Relaxed structures from a DFT study of interstitial O near the interface of amorphous SiO2 on amorphous InGaZnO4

They can include metastable forms and reference structures, such as a clean host or a free molecule. Learned potentials proposed many of the starting structures, and made any amorphous part.

A periodic cell (Ga40In40O301Si70Zn40, charge -2), relaxed in HSE06:
491
Lattice="11 11 0 -11 11 0 0 0 26.3236" pbc="T T T"
O 4.735 10.474 0.004
O -3.337 9.956 0.145
Si -1.655 9.974 0.074
Si 9.24 10.172 0.138
O -4.16 12.887 0.339
O 1.474 7.479 0.445
O -1.116 11.407 0.428
O 6.722 13.005 0.406
In -2.55 15.839 0.393
O -6.299 14.577 0.537
O 4.64 14.822 0.529
Zn 0.442 16.891 0.532
O 1.475 18.671 0.519
Zn -2.154 2.206 0.574
Zn 0.41 5.768 0.583
O 9.752 11.59 0.595
Zn -2.05 12.947 0.611
In 5.325 5.67 0.673
Ga -4.664 11.175 0.688
Ga 6.29 11.253 0.702
O 2.194 13.492 0.709
O 2.133 2.547 0.751
O 2.108 10.477 0.768
O -8.672 10.585 0.819
In -5.637 5.857 0.918
O -1.498 6.001 0.966
O -4.346 7.484 1.131
O -1.017 8.927 1.15
O -1.371 17.318 1.072
O 6.14 8.252 1.319
O -1.287 20.065 1.267
O -3.94 16.684 1.703
In -2.914 18.553 1.803
Ga 0.513 19.714 1.82
Ga 0.84 8.623 1.924
Zn 2.997 3.87 2
In -2.385 7.5 1.955
Zn 3.034 14.834 1.953
O -1.945 14.311 2.087
O -1.942 3.267 2.181
O 1.036 4.738 2.203
In -9.021 12.002 2.243
In 1.92 11.963 2.174
O 1.094 15.747 2.201
O -4.901 10.786 2.45
O 6.255 10.98 2.495
O 4.276 5.358 2.588
Zn 5.056 9.265 2.601
O -7.906 8.338 2.739
O 4.393 16.357 2.706
O 2.513 8.252 2.825
Zn -6.221 9.345 2.751
Ga -0.273 14.632 2.848
Ga -0.292 3.581 2.868
O -10.169 10.169 3.023
O -0.169 7.4 3.091
O 0.784 10.21 3.127
O 3.676 10.72 3.222
O 0.389 12.976 3.192
O 6.017 13.816 3.232
O -4.964 13.85 3.196
O 0.178 18.532 3.211
O 0.434 1.96 3.271
O -7.445 10.895 3.435
O 3.132 13.411 3.395
Zn 7.865 13.403 3.37
O -7.863 13.509 3.458
Zn -3.105 13.542 3.477
Zn 3.691 6.947 3.649
O 8.106 8.471 3.71
O -2.813 8.553 3.688
Ga -5.409 15.572 3.693
Zn -3.51 10.328 3.811
Ga 5.64 15.491 3.82
Zn 3.831 17.933 3.821
O -3.907 5.614 3.938
Zn 0.828 5.905 3.899
Ga -8.656 9.563 3.915
Zn 7.521 10.289 3.878
Zn 0.911 16.882 3.882
Ga 2.367 9.692 4.006
In 5.054 12.121 3.972
In -5.94 12.212 4.015
O -2.371 11.873 4.162
O 5.099 8.198 4.3
O 8.601 11.859 4.261
O -4.069 16.63 4.306
O -5.74 8.215 4.394
O -0.582 4.48 4.529
O -0.639 15.511 4.492
In -0.296 11.609 4.62
In -0.317 0.622 4.675
In -1.057 19.103 4.747
In -1.024 8.18 4.808
O 2.444 6.145 4.94
Zn -4.083 7.38 4.944
Zn 6.817 7.421 5.018
O 2.495 17.137 4.96
Ga -8.409 13.208 5.203
Ga 2.611 13.199 5.168
O -4.721 10.936 5.258
O 6.223 10.865 5.277
In -2.512 4.904 5.366
O 1.762 11.59 5.358
O -6.276 15.459 5.384
O -9.335 11.67 5.469
O 4.809 15.581 5.472
In -2.571 15.932 5.499
O -8.464 9.031 5.634
O -3.643 14.109 5.6
O 2.623 9.04 5.681
O -0.504 9.875 5.745
O 7.316 14.191 5.653
O -0.596 20.84 5.67
O -2.347 6.921 5.869
Zn 5.05 9.334 5.947
O -6.725 12.83 5.92
O 4.3 12.85 5.868
Zn -5.822 9.362 5.999
O -2.329 17.957 5.963
O 0.231 7.039 6.117
O 0.23 18.015 6.116
O 1.905 14.566 6.224
O -0.91 1.869 6.331
O 1.91 3.568 6.317
Ga 3.198 4.984 6.268
In -3.041 12.208 6.325
In 7.935 12.25 6.346
O -0.86 12.847 6.292
Zn -0.094 14.644 6.297
Ga 3.195 15.976 6.311
Zn -0.09 3.632 6.37
Ga 1.954 7.522 6.484
Ga 1.93 18.528 6.497
Ga -5.321 14.5 6.686
Ga 5.701 14.538 6.754
O -4.707 7.956 7.033
O 6.257 7.969 6.991
In -8.983 10.501 7.184
In 1.997 10.497 7.189
O -1.52 4.781 7.315
O -1.48 15.765 7.34
O 3.061 6.387 7.439
Ga -0.959 6.63 7.502
O -6.725 10.146 7.537
O 4.265 10.153 7.549
O -2.823 10.541 7.548
O 8.155 10.568 7.548
O 3.025 17.387 7.463
Ga -0.975 17.671 7.5
Zn -0.946 9.848 7.631
Ga 4.522 11.973 7.617
O -4.843 12.829 7.603
O 6.14 12.844 7.616
O -4.368 15.893 7.645
Zn -0.967 20.854 7.564
O -4.409 4.919 7.742
Ga -6.474 11.972 7.667
Ga 7.552 8.871 7.926
O -6.955 14.88 7.903
O 4.007 14.884 7.899
Ga -3.428 8.852 7.965
O 2.763 12.26 8.144
O 1.637 8.633 8.171
O -8.232 12.245 8.221
O 1.65 19.646 8.171
Zn -0.631 1.648 8.341
O -1.733 8.133 8.289
Zn -0.605 12.669 8.314
O -1.752 19.172 8.32
Ga 2.417 3.022 8.421
Zn -5.276 6.635 8.426
Zn 5.715 6.61 8.382
O -10.668 10.976 8.42
O 0.352 10.993 8.449
O -2.479 13.218 8.458
O 8.499 13.237 8.486
Ga 2.417 14.011 8.461
Ga -3.009 4.035 8.616
Ga -3.017 15.007 8.606
O 0.595 14.264 8.743
O 0.579 3.247 8.753
O 0.395 6.159 8.783
O 0.368 17.204 8.804
In 2.311 6.975 9.383
Ga -4.141 12.458 9.374
Ga 6.833 12.476 9.395
In 2.303 17.983 9.394
O -6.633 7.64 9.524
O 4.376 7.638 9.504
O 6.844 9.101 9.627
Ga -0.212 15.697 9.626
Ga -0.2 4.679 9.654
O -4.137 9.094 9.658
In -6.239 9.619 9.701
In 4.754 9.623 9.679
O -5.938 11.697 9.671
O 5.041 11.709 9.677
Zn -6.154 15.065 9.804
Zn 4.847 15.089 9.819
O -2.034 4.898 9.949
O -4.355 14.283 9.924
O 6.633 14.295 9.949
O -2.044 15.873 9.938
Zn 0.931 20.646 9.936
Zn 0.954 9.648 9.964
O -7.869 14.025 10.244
O 3.14 14.008 10.254
O -4.7 17.107 10.427
O -4.698 6.129 10.466
O 3.494 5.566 10.563
O 3.5 16.556 10.569
O -8.126 10.121 10.749
O 2.876 10.117 10.751
O 10.319 10.346 10.84
O -3.318 11.706 10.841
In -2.63 9.677 10.933
In 8.362 9.691 10.886
O -0.673 10.329 10.855
O 7.669 11.717 10.853
In -7.846 12.123 10.971
In 3.19 12.112 11.002
O 1.397 7.996 11.094
O 1.391 19.005 11.092
Ga -3.054 5.837 11.235
Ga -3.06 16.818 11.214
O 0.541 4.97 11.328
Ga -6.221 6.728 11.331
Ga 4.787 6.731 11.303
O 0.53 15.963 11.312
O -1.221 2.501 11.448
Zn 2.38 4.284 11.514
O -1.216 13.487 11.456
Zn 2.364 15.278 11.504
O -2.011 7.274 11.694
O -2.008 18.24 11.686
Ga -0.402 0.889 11.839
In -3.247 13.642 11.795
In 7.75 13.66 11.801
Ga -0.398 11.876 11.851
O 1.294 1.576 11.988
O 1.303 12.559 11.987
O -6.256 8.468 12.085
O 4.745 8.463 12.084
In 0.141 6.907 12.348
In 0.136 17.896 12.336
O -5.261 13.494 12.351
O 5.737 13.488 12.37
Zn -0.417 3.833 12.617
O -3.39 4.627 12.587
Zn -0.422 14.833 12.616
O -3.378 15.615 12.578
In -8.312 8.918 12.713
In 2.7 8.909 12.727
O -3.424 9.467 12.839
O 7.576 9.469 12.797
O 4.579 5.693 13.067
O -7.38 12.139 13.052
O 3.629 12.119 13.073
O 4.56 16.691 13.091
O 2.202 6.85 13.385
O -1.056 11.023 13.422
O 9.942 11.036 13.406
O 2.45 15.152 13.44
O 2.191 17.847 13.376
O 2.467 4.164 13.454
Ga -5.252 9.186 13.536
Ga 5.755 9.189 13.53
Si -5.871 12.534 13.533
Zn -2.485 18.892 13.526
O -0.761 5.495 13.65
Zn -2.485 7.887 13.559
Si 5.135 12.525 13.556
O -0.59 8.368 13.731
O -5.07 11.122 13.663
O 5.946 11.118 13.675
Zn -3.086 11.186 13.744
Zn 7.924 11.197 13.702
O -0.707 16.485 13.681
O -0.592 19.376 13.691
O -9.627 10.119 13.777
O 1.378 10.109 13.784
Si 3.133 5.614 13.887
In -5.023 15.214 13.881
In 5.961 15.208 13.883
Si 3.102 16.603 13.892
In 1.926 2.052 13.993
In 1.917 13.044 13.983
O -2.767 13.07 13.995
O 8.245 13.087 14.002
Si -0.165 20.865 14.148
O -0.121 2.683 14.151
Si -0.157 9.862 14.173
O -0.134 13.673 14.15
O -4.346 7.76 14.425
O 6.668 7.779 14.416
O -6.926 9.236 14.513
O 4.086 9.23 14.533
O -5.866 13.534 14.773
O 5.136 13.527 14.792
Si -1.517 2.536 14.969
Si -1.533 13.53 14.96
Si -1.239 5.443 15.19
Si -1.245 16.427 15.201
O -2.353 6.624 15.425
O -2.341 17.628 15.394
O -1.894 4.012 15.536
O -4.649 5.287 15.514
O 3.43 5.646 15.476
O -1.941 15.005 15.503
O -4.647 16.312 15.507
O 3.354 16.612 15.489
Si -4.004 6.711 15.627
Si -3.985 17.73 15.616
O -0.642 10.028 15.732
O -0.671 21.009 15.7
O 2.132 12.978 15.949
O -8.896 12.994 15.972
O 0.041 5.695 16.124
Si -6.948 9.694 16.078
Si 4.059 9.698 16.098
O -1.267 1.535 16.208
O -1.286 12.549 16.214
O -0.027 16.621 16.22
O -5.622 10.59 16.292
O 5.362 10.63 16.3
O -8.248 10.518 16.535
O -3.108 10.773 16.503
O 7.88 10.794 16.5
O 2.737 10.493 16.558
Si -1.502 11.019 16.675
Si 9.49 11.004 16.654
Si 3.607 5.125 17.002
O 6.681 7.387 17.048
O -6.609 14.738 17.048
Si 3.525 16.086 17.015
O -4.376 7.354 17.056
O -6.795 8.437 17.061
O 4.259 8.459 17.1
Si 2.458 11.995 17.148
O 4.354 14.725 17.059
Si -8.533 12.003 17.156
Si -4.501 11.18 17.267
Si 6.494 11.206 17.271
O -4.703 12.776 17.431
O 6.288 12.8 17.448
O 2.106 4.974 17.616
Si 0.588 5.518 17.618
O 2.039 15.889 17.652
Si 0.533 16.482 17.712
Si -5.784 7.467 17.855
Si 5.292 7.494 17.875
O 4.383 17.097 17.948
O 4.479 6.109 17.953
O -7.227 12.442 18.03
O 3.762 12.415 18.03
Si -6.047 13.544 17.951
Si 4.924 13.535 17.96
O -1.087 10.814 18.212
O 9.927 10.755 18.177
O -9.732 11.918 18.238
O 1.233 11.986 18.202
O 0.556 6.998 18.277
O 0.594 18.002 18.276
O -0.392 4.534 18.454
O -0.459 15.596 18.646
O -4.558 10.507 18.734
O 6.45 10.533 18.739
Si -0.088 0.699 19.055
Si -0.089 11.765 19.074
O -0.922 2.068 19.279
O -5.326 8.046 19.298
O 5.768 8.066 19.319
O -0.933 13.113 19.366
O 5.283 14.134 19.425
O -5.651 14.158 19.4
O 2.594 8.073 19.611
O 2.605 19.141 19.627
Si -0.625 3.576 19.733
Si 1.131 7.39 19.72
Si 1.172 18.392 19.718
Si -5.141 9.552 19.891
Si 5.878 9.587 19.909
Si -0.744 14.615 19.916
O 4.347 9.921 20.335
O 3.173 4.178 20.432
O -6.636 9.96 20.383
O 0.153 8.443 20.453
O -10.771 11.02 20.474
O 0.314 11.067 20.464
O 3.02 14.907 20.504
O 1.381 17.029 20.536
O 0.158 19.385 20.482
O 0.72 3.499 20.612
O 1.255 6.047 20.598
O -1.832 4.144 20.672
Si -6.261 14.906 20.68
Si 4.613 14.857 20.686
Si 3.335 8.787 20.871
Si -7.688 8.855 20.905
O 0.554 14.574 20.859
O -1.985 15.092 20.858
O 5.086 16.397 20.862
O -5.606 16.364 20.96
Si 1.775 4.604 21.079
O -4.204 9.618 21.19
O 6.75 9.772 21.241
Si 1.732 15.598 21.165
Si 0.62 9.742 21.314
Si 0.557 20.706 21.341
O 4.046 7.615 21.734
O -8.864 9.61 21.716
O 2.182 9.559 21.7
O -6.978 7.703 21.807
O -6.074 13.969 21.977
O 4.955 14.049 22.031
Si -6.047 6.417 22.106
Si 5.037 6.404 22.155
Si -2.154 3.999 22.251
O -4.535 6.887 22.378
O 7.539 14.104 22.483
Si -2.297 15.003 22.468
O -4.938 11.722 22.577
O 1.868 4.666 22.678
O 6.408 7.021 22.673
O -0.17 9.81 22.696
Si -4.221 10.284 22.685
O -3.535 13.984 22.688
O 1.904 15.863 22.733
O -0.259 20.737 22.701
O -2.119 8.039 22.773
Si 6.715 10.379 22.766
O 6.142 11.892 22.762
Si -4.971 13.286 22.933
O -0.837 3.424 22.981
O -2.426 5.438 22.997
Si 6.127 13.471 22.963
O -2.662 10.587 23.059
Si -3.163 6.89 23.181
O 8.279 10.523 23.186
O -0.953 14.495 23.193
O -2.646 16.416 23.166
O -2.15 18.958 23.187
O 4.301 5.528 23.326
Si -1.567 9.452 23.371
O 4.347 16.608 23.391
Si 9.411 9.432 23.535
Si -3.264 17.848 23.582
O -4.868 9.314 23.775
O 5.864 9.504 23.78
Si 2.832 5.111 23.878
Si 2.877 16.142 23.973
O -5.467 13.409 24.47
O 5.8 13.903 24.489
Si -0.443 3.46 24.558
O 2.244 6.459 24.567
Si -0.376 14.566 24.71
O 0.722 2.386 24.838
O -3.426 6.953 24.785
O 0.715 13.355 24.817
O 2.952 14.738 24.788
O 2.401 17.459 24.802
O 2.884 3.827 24.87
O -1.303 9.345 24.951
O 2.948 11.96 25.046
O -0.125 4.953 25.142
O 2.862 9.117 25.082
O -8.141 9.195 25.067
O -8.001 12.032 25.069
O -3.678 18.053 25.137
O -1.162 20.585 25.078
O 0.238 15.929 25.237
O -1.885 3.198 25.29
Si 2.219 13.399 25.407
Si 2.229 2.435 25.461
In -2.315 5.3 25.585
Si 2.677 7.59 25.649
In -4.816 8.484 25.619
In 5.96 8.617 25.586
O -1.688 14.278 25.642
O -4.286 15.42 25.651
Si -7.754 10.599 25.842
Si 2.738 18.721 25.763
Si 3.14 10.548 25.86
Si -5.101 14.055 25.904
O 4.209 7.174 26.087
Si 5.944 14.283 26.053
O -4.159 4.64 26.25
O -6.128 10.401 26.193
O -6.711 7.397 26.252
O 7.591 10.16 26.296
